Relaxed point defects in WMg3Cu4O8 (R-3m)

Each is one defect in a periodic cell, named by the atoms that it adds and removes. Nearby atoms may have rearranged, and its site needn't be the most stable one. Unless it was free, the lattice is the bulk crystal's, which may come from another functional.

O in place of one W atom (Cu24Mg18O49W5, charge -6), loosely relaxed in r2SCAN:
96
Lattice="3.0656 8.8495 -5.7019 9.1967 1.7699 5.7019 9.1967 -1.7699 -5.7019" pbc="T T T"
Cu 9.083 5.315 -8.464
Cu 12.646 5.978 -8.547
Cu 11.121 7.906 -8.476
O 10.828 2.821 -6.791
O 7.833 7.96 -6.795
O 16.634 7.981 -6.839
O 12.303 5.323 -6.684
O 13.82 8.002 -6.652
O 9.201 5.336 -6.632
O 15.343 5.343 -6.632
O 10.778 7.933 -6.64
W 12.288 3.588 -5.917
Mg 10.7 0.793 -5.685
Mg 9.2 3.533 -5.72
Mg 7.65 6.211 -5.677
Mg 16.886 6.216 -5.662
Mg 4.552 6.316 -5.658
W 6.12 3.546 -5.576
Mg 10.747 6.197 -5.579
Mg 13.813 6.213 -5.568
Mg 12.284 8.856 -5.588
O 12.326 1.989 -4.785
O 9.227 1.848 -4.673
O 16.979 4.321 -4.655
O 10.894 4.35 -4.709
O 13.704 4.351 -4.693
O 9.213 7.287 -4.696
O 6.064 1.943 -4.641
O 4.732 4.283 -4.6
O 7.593 4.377 -4.64
O 6.211 7.076 -4.608
O 12.285 7.088 -4.56
O 18.329 7.061 -4.59
O 15.351 7.272 -4.647
O 11.031 -0.701 -4.494
O 7.184 -0.394 -4.263
O 3.212 6.391 -4.098
Cu 6.465 0.927 -2.965
Cu 12.27 1.851 -2.958
Cu 7.749 9.697 -2.954
Cu 10.521 9.679 -2.958
Cu 15.295 1.719 -2.891
Cu 9.255 1.8 -2.856
Cu 10.789 4.339 -2.891
Cu 13.796 4.393 -2.865
Cu 4.033 5.142 -2.89
Cu 9.137 7.209 -2.87
Cu 10.74 -0.763 -2.781
Cu 16.856 4.375 -2.823
Cu 7.798 4.48 -2.848
Cu 6.188 7.124 -2.781
Cu 15.357 7.187 -2.8
Cu 12.236 7.083 -2.726
O 6.168 1.651 -1.21
O 18.453 2.162 -1.217
O 4.548 4.528 -1.168
O 10.198 9.394 -1.227
O 14.127 9.557 -1.155
O 12.251 1.647 -1.127
O 3.127 1.802 -1.089
O 10.616 4.481 -1.077
O 9.102 6.874 -1.072
O 9.214 1.746 -1.024
O 15.307 1.742 -1.043
O 7.735 4.458 -1.037
O 13.909 4.503 -1.041
O 16.711 4.521 -1.01
O 15.331 6.917 -0.986
O 12.216 7.077 -0.895
O 11.252 10.021 -0.312
W 6.17 0.001 -0.227
W 12.28 0.006 -0.098
Mg 16.955 2.584 -0.064
Mg 4.598 2.665 -0.093
Mg 7.665 2.652 -0.054
Mg 13.827 2.665 -0.053
Mg 2.952 0.019 0.02
Mg 10.72 2.645 -0.031
Mg 6.134 5.308 0.003
W 9.205 5.319 -0.037
Mg 12.282 5.316 0.004
Mg 15.549 0.072 0.193
Mg 10.906 8.131 0.301
O 4.834 0.825 0.908
O 7.559 0.863 0.926
O 6.113 3.515 0.942
O 12.252 3.517 0.932
O 9.171 3.616 0.948
O 13.616 0.823 0.975
O 10.861 0.853 0.988
O 10.555 6.019 1.061
Cu 10.878 0.898 2.826
Cu 13.557 0.899 2.82
Cu 12.213 3.496 2.787
Cu 9.219 3.564 2.783
Cu 10.664 5.674 2.894

O in place of one W atom (Cu24Mg18O49W5, charge -3, atomic moments summing to 2.9 μB), loosely relaxed in r2SCAN:
96
Lattice="3.0656 8.8495 -5.7019 9.1967 1.7699 5.7019 9.1967 -1.7699 -5.7019" pbc="T T T"
Cu 9.111 5.41 -8.475
Cu 12.339 5.844 -8.495
Cu 13.827 7.918 -8.509
Cu 10.78 7.958 -8.531
O 10.865 2.955 -6.904
O 12.281 5.362 -6.654
O 15.354 5.37 -6.664
O 7.848 8.024 -6.738
O 10.652 8.017 -6.694
O 13.886 7.994 -6.68
O 16.749 8.006 -6.74
O 9.181 5.385 -6.631
W 12.234 3.599 -5.848
Mg 9.187 3.572 -5.734
Mg 7.634 6.209 -5.654
Mg 16.904 6.2 -5.664
Mg 10.705 0.753 -5.63
W 6.104 3.54 -5.606
Mg 10.734 6.241 -5.612
Mg 13.811 6.22 -5.571
O 12.286 1.994 -4.796
O 6.175 1.842 -4.724
O 9.238 1.847 -4.744
O 10.87 4.378 -4.675
O 13.687 4.363 -4.689
O 7.477 -0.7 -4.552
O 16.947 4.325 -4.645
O 7.564 4.359 -4.638
O 6.175 7.085 -4.648
O 12.262 7.135 -4.582
O 18.379 7.074 -4.61
O 9.217 7.275 -4.587
O 15.36 7.26 -4.621
O 10.944 -0.788 -4.524
O 4.745 4.183 -4.514
O 3.265 6.437 -4.189
Cu 12.35 1.781 -2.966
Cu 4.18 5.303 -2.996
Cu 13.698 -0.839 -2.876
Cu 6.337 1.572 -2.923
Cu 15.275 1.746 -2.948
Cu 9.184 1.822 -2.918
Cu 13.798 4.38 -2.861
Cu 10.767 4.487 -2.853
Cu 16.876 9.697 -2.858
Cu 7.825 4.368 -2.84
Cu 16.767 4.476 -2.84
Cu 9.352 7.071 -2.765
Cu 15.411 7.115 -2.792
Cu 6.156 7.165 -2.813
Cu 12.18 7.068 -2.742
O 18.539 2.314 -1.394
O 4.476 4.625 -1.208
O 10.536 9.545 -1.151
O 14.019 9.636 -1.212
O 6.151 1.611 -1.095
O 12.287 1.598 -1.134
O 15.331 1.735 -1.113
O 3.105 1.804 -1.087
O 9.205 1.753 -1.086
O 7.785 4.5 -1.027
O 10.616 4.509 -1.022
O 13.916 4.501 -1.033
O 16.719 4.555 -1.032
O 15.295 6.924 -0.969
O 9.244 6.894 -0.937
O 12.214 7.033 -0.894
O 11.597 9.996 -0.265
Mg 7.653 2.647 -0.091
Mg 10.736 2.632 -0.1
Mg 13.848 2.636 -0.064
Mg 16.97 2.59 -0.108
Mg 4.589 2.696 -0.136
Mg 2.929 0.018 -0.013
W 6.117 0.012 0.006
Mg 9.201 0.009 -0.002
W 12.282 0.001 -0.043
Mg 6.115 5.334 -0.046
Mg 13.736 8.126 -0.048
Mg 15.42 0.029 0.074
W 9.21 5.282 0.075
Mg 12.271 5.282 0.066
Mg 10.861 8.021 0.295
O 6.095 3.543 0.897
O 12.266 3.464 0.937
O 13.639 0.832 1.017
O 4.773 0.87 1.016
O 7.6 0.869 0.975
O 10.847 0.851 0.961
O 9.166 3.545 0.958
O 10.545 5.938 1.263
Cu 7.758 0.905 2.784
Cu 10.761 0.979 2.78
Cu 9.209 3.091 2.786
Cu 12.241 3.434 2.788
Cu 10.17 5.303 3.072

O in place of one W atom (Cu24Mg18O49W5, charge -5, atomic moments summing to 1 μB), loosely relaxed in r2SCAN:
96
Lattice="3.0656 8.8495 -5.7019 9.1967 1.7699 5.7019 9.1967 -1.7699 -5.7019" pbc="T T T"
Cu 9.089 5.391 -8.461
Cu 12.363 5.918 -8.513
Cu 10.822 7.945 -8.497
Cu 13.84 7.966 -8.522
O 10.851 2.958 -6.88
O 12.288 5.367 -6.662
O 15.354 5.359 -6.659
O 7.876 8.028 -6.745
O 10.676 7.992 -6.665
O 13.876 7.987 -6.689
O 16.736 7.984 -6.75
O 9.184 5.387 -6.619
W 12.254 3.606 -5.891
Mg 10.705 0.773 -5.673
Mg 9.196 3.575 -5.723
Mg 7.63 6.22 -5.669
Mg 16.897 6.194 -5.663
W 6.105 3.559 -5.597
Mg 10.743 6.229 -5.592
Mg 13.816 6.219 -5.574
Mg 18.57 8.868 -5.587
O 12.293 1.994 -4.815
O 6.152 1.872 -4.731
O 9.246 1.855 -4.74
O 10.884 4.378 -4.675
O 13.7 4.367 -4.691
O 16.927 4.32 -4.637
O 7.57 4.379 -4.632
O 6.189 7.098 -4.643
O 12.275 7.13 -4.579
O 18.344 7.055 -4.591
O 9.215 7.266 -4.579
O 15.348 7.264 -4.627
O 10.969 -0.757 -4.544
O 7.357 -0.546 -4.452
O 4.737 4.2 -4.534
O 3.247 6.434 -4.163
Cu 12.323 1.796 -2.983
Cu 4.151 5.274 -2.951
Cu 13.655 -0.881 -2.886
Cu 6.363 1.479 -2.947
Cu 15.291 1.73 -2.943
Cu 9.212 1.823 -2.917
Cu 13.792 4.405 -2.867
Cu 10.779 4.463 -2.851
Cu 7.8 4.446 -2.833
Cu 16.781 4.445 -2.826
Cu 9.256 7.04 -2.757
Cu 6.185 7.159 -2.809
Cu 15.364 7.167 -2.789
Cu 12.215 7.086 -2.734
O 18.518 2.331 -1.39
O 4.509 4.593 -1.196
O 10.442 9.475 -1.218
O 14.128 9.572 -1.242
O 6.171 1.592 -1.109
O 12.289 1.61 -1.148
O 9.217 1.749 -1.084
O 15.338 1.725 -1.104
O 3.125 1.803 -1.098
O 7.783 4.495 -1.021
O 10.61 4.501 -1.022
O 13.916 4.508 -1.04
O 16.721 4.57 -1.022
O 15.3 6.928 -0.97
O 9.21 6.866 -0.931
O 12.221 7.04 -0.89
O 11.399 9.927 -0.19
W 12.29 0.003 -0.062
Mg 7.662 2.645 -0.107
Mg 10.743 2.634 -0.101
Mg 13.86 2.637 -0.074
Mg 16.978 2.601 -0.121
Mg 4.594 2.691 -0.13
Mg 2.933 0.024 -0.035
W 6.137 0.01 0.015
Mg 9.215 0.001 -0.001
Mg 6.121 5.325 -0.036
Mg 12.276 5.286 0.046
Mg 13.714 8.148 -0.021
W 9.214 5.267 0.126
Mg 10.852 8.004 0.321
O 10.852 0.846 0.943
O 6.107 3.527 0.897
O 12.275 3.466 0.919
O 13.637 0.826 1.005
O 4.784 0.873 1.012
O 7.619 0.872 0.959
O 9.171 3.535 0.96
O 10.582 5.968 1.224
Cu 7.824 0.882 2.768
Cu 13.746 0.899 2.841
Cu 10.73 0.953 2.768
Cu 9.231 3.064 2.804
Cu 12.253 3.441 2.773
Cu 10.192 5.35 3.021

Cu in place of one O atom (Cu25Mg18O47W6, charge +1), loosely relaxed in r2SCAN:
96
Lattice="3.0656 8.8495 -5.7019 9.1967 1.7699 5.7019 9.1967 -1.7699 -5.7019" pbc="T T T"
Cu 12.237 5.377 -8.487
O 10.876 2.755 -6.75
O 15.457 5.25 -6.806
O 9.093 5.252 -6.806
O 12.274 5.281 -6.662
O 10.714 8.014 -6.696
O 13.835 8.014 -6.685
O 16.674 8.047 -6.724
O 7.842 8.06 -6.725
Mg 10.575 6.143 -5.969
Mg 13.974 6.146 -5.986
Mg 9.158 3.536 -5.751
Mg 7.629 6.192 -5.788
Mg 16.9 6.195 -5.756
W 9.198 -1.726 -5.679
Mg 10.723 0.888 -5.712
W 12.274 3.513 -5.717
Mg 4.605 6.219 -5.574
W 15.335 8.848 -5.572
W 9.213 8.86 -5.626
O 9.215 1.804 -4.753
O 7.533 4.368 -4.75
O 6.173 7.102 -4.758
O 18.366 7.117 -4.751
O 7.764 -0.909 -4.671
O 10.63 -0.908 -4.659
O 6.146 1.921 -4.702
O 4.784 4.314 -4.65
O 10.838 4.437 -4.707
O 13.726 4.407 -4.716
O 16.992 4.364 -4.733
O 9.262 7.176 -4.719
O 15.286 7.174 -4.686
O 12.269 1.988 -4.618
O 3.065 7.326 -4.583
Cu 12.324 5.871 -3.792
Cu 6.135 1.759 -2.882
Cu 15.307 1.804 -2.879
Cu 9.219 1.886 -2.92
Cu 10.571 4.309 -2.873
Cu 13.992 4.263 -2.877
Cu 16.839 4.347 -2.912
Cu 7.688 4.385 -2.924
Cu 9.71 7.022 -2.911
Cu 14.496 6.966 -2.933
Cu 6.201 7.054 -2.93
Cu 18.38 7.07 -2.927
Cu 7.642 -0.848 -2.841
Cu 10.758 -0.822 -2.83
Cu 13.71 -0.786 -2.836
Cu 4.695 -0.744 -2.837
Cu 12.241 1.71 -2.816
Cu 3.106 1.79 -2.821
Cu 4.647 4.34 -2.849
Cu 13.68 9.655 -2.847
Cu 12.157 7.643 -2.48
O 6.166 1.586 -1.058
O 9.215 1.904 -1.086
O 4.474 4.514 -1.053
O 7.793 4.487 -1.097
O 16.735 4.462 -1.094
O 9.279 6.946 -1.089
O 15.235 6.918 -1.133
O 12.234 1.587 -1.003
O 18.395 1.654 -1.048
O 3.092 1.808 -0.966
O 15.306 1.771 -1.034
O 10.66 4.486 -1.043
O 13.873 4.454 -1.048
O 10.872 9.823 -1.035
O 13.664 9.824 -1.019
O 12.255 7.129 -0.698
Mg 9.21 0.175 -0.204
Mg 15.329 0.015 -0.052
W 9.213 5.324 -0.088
W 15.318 5.329 -0.105
Mg 3.068 0.018 -0.025
Mg 4.638 2.654 -0.025
Mg 7.679 2.692 -0.028
Mg 10.742 2.686 0.017
Mg 13.793 2.665 0
Mg 16.841 2.675 -0.013
Mg 6.181 5.304 -0.043
Mg 12.267 5.302 0.067
Mg 10.724 7.99 0.146
O 7.625 0.845 1.005
O 10.77 0.824 1.027
O 12.271 3.527 1.04
O 6.127 3.552 0.969
O 9.183 3.698 1.006
O 4.764 0.833 1.072
O 13.673 0.827 1.074
O 10.547 6.086 1.065
Cu 7.744 0.882 2.835
Cu 9.18 3.59 2.83
Cu 10.68 6.139 2.862

Cu in place of one W atom (Cu25Mg18O48W5, charge -3), loosely relaxed in r2SCAN:
96
Lattice="3.0656 8.8495 -5.7019 9.1967 1.7699 5.7019 9.1967 -1.7699 -5.7019" pbc="T T T"
Cu 10.817 7.92 -8.58
Cu 13.642 7.878 -8.602
Cu 12.266 5.283 -8.529
O 10.615 8.046 -6.751
O 13.905 8.038 -6.775
O 10.869 2.766 -6.737
O 12.273 5.175 -6.711
O 9.191 5.312 -6.704
O 15.341 5.311 -6.701
O 7.809 8.042 -6.737
O 16.725 8.031 -6.739
Mg 10.661 0.809 -5.727
Mg 9.19 3.539 -5.711
W 12.253 3.534 -5.68
Mg 7.657 6.199 -5.715
Mg 10.733 6.199 -5.728
Mg 13.795 6.192 -5.72
Mg 16.861 6.195 -5.697
Mg 4.542 6.26 -5.689
Mg 6.016 8.845 -5.712
O 7.722 -0.895 -4.661
O 10.612 -0.936 -4.697
O 9.209 1.848 -4.661
O 6.139 1.907 -4.669
O 12.268 1.905 -4.663
O 4.725 4.328 -4.663
O 16.973 4.341 -4.679
O 7.548 4.365 -4.676
O 10.841 4.381 -4.668
O 13.697 4.371 -4.667
O 6.192 7.066 -4.687
O 12.262 7.075 -4.726
O 18.344 7.056 -4.695
O 9.217 7.206 -4.675
O 15.303 7.211 -4.674
O 3.073 6.908 -4.572
Cu 6.152 1.771 -2.852
Cu 15.261 1.782 -2.852
Cu 7.663 4.422 -2.857
Cu 10.728 4.426 -2.853
Cu 16.877 4.382 -2.855
Cu 12.254 7.008 -2.875
Cu 6.195 7.067 -2.852
Cu 9.179 7.078 -2.856
Cu 15.304 7.08 -2.851
Cu 18.352 7.061 -2.857
Cu 7.667 9.73 -2.851
Cu 3.102 1.788 -2.849
Cu 9.203 1.84 -2.831
Cu 12.278 1.776 -2.848
Cu 13.8 4.42 -2.85
Cu 4.575 4.458 -2.85
O 18.383 1.939 -1.134
O 6.152 1.637 -1.03
O 12.24 1.643 -1.03
O 3.113 1.793 -1.01
O 9.193 1.773 -0.98
O 15.264 1.781 -1.017
O 4.483 4.506 -1.026
O 7.76 4.477 -1.039
O 10.616 4.468 -1.037
O 13.909 4.483 -1.03
O 16.731 4.519 -1.042
O 9.188 6.944 -1.041
O 15.317 6.941 -1.035
O 12.248 7 -1.045
O 13.736 9.744 -1.043
O 10.847 9.785 -1.008
Cu 0 -0.001 -0.001
W 6.136 0.003 0.011
Mg 9.196 0 -0.001
W 12.254 -0.004 -0.014
Mg 15.443 0.004 0.011
Mg 10.723 2.65 0.022
Mg 13.799 2.649 0.011
Mg 16.915 2.588 -0.016
Mg 4.596 2.653 -0.007
Mg 7.661 2.656 0.015
Mg 6.13 5.309 -0.002
W 9.203 5.314 -0.025
Mg 12.267 5.309 0.004
W 15.327 5.309 -0.001
Mg 10.797 8.039 0.022
O 4.729 0.817 1.034
O 10.84 0.804 1.046
O 13.645 0.807 1.034
O 6.116 3.538 0.996
O 12.265 3.537 0.998
O 9.183 3.672 1.006
O 10.588 6.081 1.033
O 7.55 0.811 1.07
Cu 9.191 3.565 2.823
Cu 10.728 6.194 2.849
Cu 10.643 0.935 2.876
Cu 13.789 0.885 2.85
Cu 7.816 0.973 2.898

Cu in place of one W atom (Cu25Mg18O48W5, charge -2, atomic moments summing to 0.9 μB), loosely relaxed in r2SCAN:
96
Lattice="3.0656 8.8495 -5.7019 9.1967 1.7699 5.7019 9.1967 -1.7699 -5.7019" pbc="T T T"
Cu 12.268 5.398 -8.578
Cu 10.805 7.915 -8.574
Cu 13.705 7.919 -8.576
O 12.267 5.174 -6.754
O 13.903 8.039 -6.751
O 10.853 2.737 -6.743
O 9.192 5.307 -6.703
O 15.337 5.309 -6.702
O 7.807 8.037 -6.741
O 10.62 8.038 -6.748
O 16.716 8.034 -6.738
Mg 7.711 0.798 -5.698
Mg 10.673 0.794 -5.7
Mg 9.191 3.534 -5.702
W 12.249 3.536 -5.713
Mg 7.66 6.197 -5.708
Mg 10.734 6.195 -5.725
Mg 13.792 6.193 -5.72
Mg 16.859 6.195 -5.698
W 9.199 8.848 -5.7
O 10.69 -0.91 -4.652
O 9.203 1.831 -4.669
O 6.128 1.912 -4.666
O 12.273 1.926 -4.67
O 4.72 4.349 -4.67
O 16.97 4.345 -4.665
O 7.545 4.358 -4.67
O 10.852 4.373 -4.672
O 13.681 4.366 -4.681
O 18.342 7.05 -4.685
O 3.068 7.102 -4.652
O 6.188 7.056 -4.681
O 12.261 7.071 -4.72
O 9.217 7.209 -4.67
O 15.308 7.211 -4.671
O 7.697 -0.908 -4.65
Cu 3.098 1.792 -2.854
Cu 6.151 1.767 -2.852
Cu 12.264 1.771 -2.855
Cu 15.271 1.79 -2.854
Cu 4.603 4.434 -2.856
Cu 10.729 4.425 -2.851
Cu 13.794 4.426 -2.86
Cu 12.255 7.02 -2.869
Cu 6.185 7.061 -2.851
Cu 15.307 7.082 -2.851
Cu 18.356 7.058 -2.852
Cu 7.663 9.733 -2.85
Cu 9.202 1.83 -2.837
Cu 7.669 4.417 -2.849
Cu 16.853 4.406 -2.847
Cu 9.194 7.078 -2.85
O 18.389 1.746 -1.053
O 10.768 9.758 -1.054
O 13.76 9.757 -1.053
O 6.149 1.637 -1.033
O 12.241 1.639 -1.034
O 3.114 1.799 -1.021
O 9.195 1.777 -0.986
O 15.268 1.792 -1.023
O 4.486 4.503 -1.038
O 7.776 4.481 -1.028
O 10.604 4.476 -1.03
O 13.912 4.49 -1.039
O 16.737 4.499 -1.033
O 9.184 6.922 -1.034
O 15.329 6.935 -1.038
O 12.254 7.017 -1.036
Mg 2.965 0 -0.002
Mg 9.198 -0.001 -0.002
W 12.252 0 -0.003
Mg 15.427 0 -0.001
Mg 4.597 2.652 -0.005
Mg 7.665 2.658 0.014
Mg 10.722 2.652 0.02
Mg 13.797 2.654 0.003
Mg 6.131 5.309 -0.002
W 9.203 5.312 0.007
Mg 12.269 5.314 -0.004
W 15.325 5.308 -0.001
Mg 13.745 8.05 -0.006
Mg 10.783 8.055 -0.005
O 4.74 0.816 1.037
O 7.554 0.809 1.044
O 10.836 0.812 1.046
O 13.648 0.812 1.034
O 6.119 3.539 0.997
O 12.263 3.542 0.997
O 9.19 3.675 1.049
O 10.603 6.109 1.035
Cu 13.794 0.885 2.849
Cu 10.729 6.193 2.848
Cu 7.754 0.93 2.871
Cu 10.649 0.935 2.872
Cu 9.191 3.451 2.873
Cu 9.195 1.77 5.701

Mg in place of one O atom (Cu24Mg19O47W6, charge +2), loosely relaxed in r2SCAN:
96
Lattice="3.0656 8.8495 -5.7019 9.1967 1.7699 5.7019 9.1967 -1.7699 -5.7019" pbc="T T T"
Cu 10.616 2.795 -8.517
Cu 12.237 5.37 -8.513
O 9.086 5.242 -6.819
O 15.441 5.247 -6.808
O 16.663 8.047 -6.753
O 7.838 8.056 -6.752
O 10.888 2.796 -6.73
O 12.26 5.301 -6.657
O 10.727 8.013 -6.711
O 13.806 8.011 -6.691
Mg 10.57 6.134 -5.967
Mg 13.95 6.133 -5.967
Mg 10.729 0.891 -5.755
Mg 9.167 3.524 -5.777
Mg 7.642 6.201 -5.791
Mg 16.886 6.205 -5.788
W 9.197 -1.746 -5.691
W 12.261 3.568 -5.621
Mg 4.605 6.204 -5.622
W 15.318 8.856 -5.61
O 9.183 1.772 -4.805
O 6.109 1.914 -4.754
O 7.521 4.355 -4.761
O 17.009 4.371 -4.754
O 6.172 7.08 -4.759
O 18.362 7.09 -4.775
O 7.757 -0.93 -4.693
O 10.608 -0.93 -4.662
O 10.823 4.43 -4.661
O 13.705 4.427 -4.662
O 9.29 7.179 -4.743
O 15.234 7.161 -4.717
O 12.267 1.952 -4.646
O 4.804 4.349 -4.613
O 3.062 7.238 -4.646
Cu 9.178 1.829 -2.976
Cu 7.693 -0.836 -2.858
Cu 13.738 -0.774 -2.859
Cu 4.592 -0.721 -2.858
Cu 6.099 1.715 -2.932
Cu 12.27 1.658 -2.855
Cu 15.327 1.755 -2.912
Cu 10.197 4.11 -2.907
Cu 14.328 4.073 -2.914
Cu 7.621 4.458 -2.936
Cu 16.906 4.462 -2.934
Cu 6.191 7 -2.933
Cu 18.36 7.01 -2.948
Cu 9.629 7.14 -2.93
Cu 14.822 7.127 -2.911
Cu 10.691 -0.821 -2.833
Cu 3.082 1.646 -2.804
Cu 4.714 4.549 -2.812
Cu 12.285 7.891 -2.602
Mg 12.276 5.515 -2.126
O 6.155 1.599 -1.11
O 18.398 1.606 -1.094
O 15.3 1.763 -1.07
O 9.216 1.942 -1.15
O 7.8 4.515 -1.117
O 13.785 4.522 -1.102
O 16.704 4.473 -1.124
O 10.751 4.557 -1.095
O 9.293 6.947 -1.123
O 15.235 6.932 -1.114
O 10.867 9.797 -1.063
O 12.235 1.599 -1.046
O 3.083 1.77 -0.97
O 4.456 4.566 -1.022
O 13.672 9.801 -1.038
O 12.269 6.972 -0.812
Mg 9.202 0.219 -0.242
Mg 15.325 -0.003 -0.061
Mg 16.836 2.645 -0.069
Mg 4.62 2.677 -0.069
Mg 7.67 2.702 -0.078
Mg 10.764 2.7 -0.059
Mg 13.773 2.655 -0.06
Mg 6.155 5.31 -0.051
W 9.203 5.34 -0.099
W 15.321 5.32 -0.095
Mg 3.067 0.001 -0.006
W 6.148 0.024 0.033
Mg 10.73 7.98 0.063
Mg 12.26 5.322 0.5
O 6.139 3.55 0.943
O 13.665 0.809 1.043
O 7.618 0.888 0.953
O 10.774 0.867 0.975
O 9.23 3.712 0.952
O 4.778 0.829 1.051
O 12.274 3.457 1.059
O 10.526 6.139 1.085
Cu 7.714 0.932 2.795
Cu 10.723 0.95 2.818
Cu 9.249 3.532 2.781

Mg in place of one O atom (Cu24Mg19O47W6, charge +4), loosely relaxed in r2SCAN:
96
Lattice="3.0656 8.8495 -5.7019 9.1967 1.7699 5.7019 9.1967 -1.7699 -5.7019" pbc="T T T"
Cu 10.732 7.944 -8.567
Cu 10.624 2.857 -8.533
Cu 12.203 5.339 -8.528
Cu 13.77 7.963 -8.546
O 9.056 5.203 -6.824
O 15.47 5.215 -6.796
O 7.85 8.044 -6.757
O 10.887 2.808 -6.73
O 12.253 5.286 -6.668
O 10.718 7.973 -6.721
O 13.803 7.973 -6.704
O 16.64 8.015 -6.747
Mg 10.543 6.094 -5.992
Mg 13.963 6.09 -5.995
Mg 10.73 0.886 -5.759
Mg 9.156 3.504 -5.761
Mg 7.633 6.181 -5.797
Mg 18.388 8.822 -5.776
W 9.195 -1.754 -5.672
Mg 16.882 6.176 -5.741
Mg 6.143 8.838 -5.709
W 9.218 8.846 -5.689
W 15.309 8.831 -5.656
W 12.256 3.559 -5.622
Mg 4.628 6.192 -5.583
O 9.173 1.749 -4.809
O 18.367 7.081 -4.777
O 7.756 -0.962 -4.699
O 10.608 -0.955 -4.669
O 6.082 1.894 -4.725
O 7.497 4.334 -4.726
O 17.028 4.349 -4.713
O 6.192 7.082 -4.743
O 9.274 7.144 -4.747
O 15.215 7.138 -4.707
O 3.068 7.203 -4.668
O 12.252 1.952 -4.634
O 4.751 4.354 -4.607
O 10.84 4.456 -4.631
O 13.685 4.456 -4.637
Cu 9.171 1.818 -2.984
Cu 18.343 6.992 -2.952
Cu 4.597 -0.769 -2.862
Cu 6.122 1.711 -2.9
Cu 15.314 1.753 -2.888
Cu 10.17 4.09 -2.893
Cu 14.313 4.063 -2.894
Cu 16.892 4.447 -2.902
Cu 7.611 4.514 -2.905
Cu 6.276 7.007 -2.921
Cu 9.115 7.01 -2.93
Cu 15.149 7.046 -2.891
Cu 3.086 1.622 -2.784
Cu 12.201 1.691 -2.844
Cu 4.698 4.535 -2.795
Cu 7.581 9.658 -2.848
Cu 12.64 8.093 -2.426
Mg 12.258 5.453 -2.134
O 9.21 1.948 -1.159
O 6.174 1.577 -1.072
O 18.401 1.578 -1.091
O 7.81 4.499 -1.084
O 13.767 4.521 -1.075
O 16.669 4.461 -1.098
O 10.755 4.55 -1.081
O 9.25 6.924 -1.11
O 15.24 6.916 -1.077
O 10.883 9.781 -1.081
O 13.675 9.785 -1.061
O 12.212 1.57 -1.036
O 15.28 1.744 -1.049
O 3.097 1.762 -0.956
O 4.458 4.565 -0.998
O 12.271 6.999 -0.957
Mg 9.198 0.213 -0.316
Mg 16.828 2.624 -0.069
W 9.203 5.324 -0.064
Mg 13.761 2.632 -0.047
Mg 4.619 2.668 -0.024
Mg 7.679 2.684 -0.038
Mg 10.749 2.679 -0.045
Mg 6.158 5.288 -0.016
W 15.314 5.292 -0.037
Mg 10.717 7.975 0.008
Mg 12.257 5.267 0.481
O 7.659 0.803 0.965
O 10.744 0.801 0.987
O 13.625 0.759 1.049
O 6.142 3.53 0.973
O 9.241 3.696 0.969
O 4.804 0.783 1.066
O 12.263 3.414 1.083
O 10.568 6.156 1.06
Cu 7.763 0.921 2.787
Cu 10.835 1.168 2.798
Cu 9.258 3.514 2.791

Mg in place of one O atom (Cu24Mg19O47W6, charge +3, atomic moments summing to 0.7 μB), loosely relaxed in r2SCAN:
96
Lattice="3.0656 8.8495 -5.7019 9.1967 1.7699 5.7019 9.1967 -1.7699 -5.7019" pbc="T T T"
Cu 10.607 2.824 -8.524
Cu 12.248 5.37 -8.523
O 9.068 5.232 -6.819
O 15.453 5.237 -6.803
O 16.65 8.046 -6.754
O 7.846 8.057 -6.754
O 10.889 2.807 -6.733
O 12.26 5.301 -6.666
O 10.722 8.002 -6.725
O 13.807 7.996 -6.703
Mg 10.559 6.122 -5.986
Mg 13.957 6.119 -5.979
Mg 10.73 0.894 -5.759
Mg 9.164 3.523 -5.77
Mg 7.64 6.2 -5.782
Mg 16.883 6.204 -5.775
W 9.198 -1.746 -5.693
W 12.259 3.572 -5.626
Mg 4.615 6.21 -5.618
W 15.31 8.854 -5.627
O 9.177 1.768 -4.815
O 6.179 7.09 -4.751
O 18.356 7.097 -4.772
O 7.758 -0.94 -4.702
O 10.606 -0.938 -4.671
O 6.094 1.913 -4.746
O 7.511 4.349 -4.742
O 10.827 4.448 -4.655
O 17.02 4.37 -4.738
O 3.064 7.229 -4.658
O 9.292 7.169 -4.748
O 15.23 7.152 -4.719
O 12.262 1.959 -4.646
O 4.777 4.364 -4.617
O 13.692 4.449 -4.648
Cu 9.175 1.845 -2.99
Cu 7.68 -0.873 -2.869
Cu 4.583 -0.753 -2.86
Cu 13.74 -0.83 -2.856
Cu 6.1 1.728 -2.923
Cu 12.238 1.676 -2.857
Cu 15.327 1.753 -2.905
Cu 10.196 4.113 -2.905
Cu 14.327 4.061 -2.908
Cu 7.616 4.472 -2.918
Cu 16.904 4.475 -2.922
Cu 6.218 7.007 -2.928
Cu 18.328 7.013 -2.947
Cu 9.385 7.11 -2.926
Cu 15.073 7.11 -2.9
Cu 10.711 -0.872 -2.844
Cu 3.082 1.635 -2.8
Cu 4.721 4.565 -2.809
Cu 12.353 7.98 -2.519
Mg 12.279 5.495 -2.135
O 9.214 1.961 -1.165
O 6.163 1.597 -1.099
O 18.399 1.6 -1.097
O 15.292 1.762 -1.065
O 7.806 4.518 -1.102
O 13.78 4.532 -1.097
O 16.686 4.479 -1.115
O 10.753 4.568 -1.094
O 15.243 6.936 -1.09
O 9.276 6.951 -1.112
O 10.871 9.794 -1.076
O 13.672 9.798 -1.05
O 12.224 1.591 -1.048
O 3.09 1.77 -0.967
O 4.458 4.574 -1.014
O 12.27 6.995 -0.879
Mg 9.202 0.226 -0.303
Mg 15.322 -0.005 -0.068
Mg 16.832 2.641 -0.072
Mg 4.619 2.681 -0.055
Mg 7.677 2.701 -0.063
Mg 10.758 2.7 -0.057
Mg 13.767 2.653 -0.062
W 9.202 5.339 -0.083
W 15.319 5.314 -0.067
Mg 3.071 0.002 -0.008
W 6.152 0.023 0.016
Mg 6.157 5.308 -0.034
Mg 10.72 7.988 0.055
Mg 12.258 5.307 0.49
O 7.642 0.859 0.947
O 10.753 0.844 0.969
O 13.649 0.799 1.041
O 6.143 3.546 0.952
O 9.239 3.714 0.956
O 4.797 0.817 1.055
O 12.269 3.446 1.063
O 10.546 6.155 1.074
Cu 7.713 0.956 2.783
Cu 10.768 1.02 2.806
Cu 9.255 3.533 2.782
